Crystal record: Co4CuAl3 (R-3m)

Co4CuAl3 was derived from Rh4CuAl3 (R-3m; itself a constructed crystal) by replacing Rh by Co.

The geometry is from r2SCAN (VASP, 500 eV cutoff) under symmetry constraints. Values from PBEsol (VASP) and the machine-learned potential SevenNet-l3i5 follow a separate relaxation.

Computing times, on virtual CPUs of a shared Intel Xeon server
Method | k-points | One run
r2SCAN (VASP) | 11×11×11 | not given
r2SCAN (GPAW) | 11×11×11 | 10 min on 8 CPUs
PBEsol (VASP) | 11×11×11 | not given
TASK (VASP) | 11×11×11 | not given
SevenNet-l3i5 | n/a | under 1 s on 1 CPU
One run is the wall time to compute the 8-atom cell from scratch, at fixed geometry with those k-points, plus any analysis of its bands, orbitals and charges, which differs between methods.

The properties listed below are for a state with no moment on Co. The density of states is a broadened average over interpolated bands, and can be 20% or more from the value at the Fermi level itself.

The crystal is trigonal (R-3m). Its primitive cell in POSCAR format:
Co4CuAl3
1.0
0 0 -3.9755
-3.4429 0 -1.9877
1.1476 6.5075 1.9877
Al Cu Co
3 1 4
Direct
0.5 0.5 0.5
0.252 0.252 0.756
0.748 0.748 0.244
0 0 0
0.1258 0.1258 0.3775
0.8742 0.8742 0.6225
0.3763 0.3763 0.1288
0.6237 0.6237 0.8712

Formation energy (eV/atom): r2SCAN gives −0.323, PBEsol gives −0.407, SevenNet-l3i5 gives −0.429
Volume per atom (Å³): r2SCAN gives 11.13, PBEsol gives 11.11, SevenNet-l3i5 gives 11.43
Bulk modulus (GPa): SevenNet-l3i5 gives 198
Density of states at E_F (states/eV per atom): r2SCAN gives 0.56, PBEsol gives 0.70

It has no band gap in r2SCAN, and the states at the Fermi level are mainly Co d.

At 0 K, SevenNet-l3i5 finds no imaginary vibration in a supercell of 64 atoms.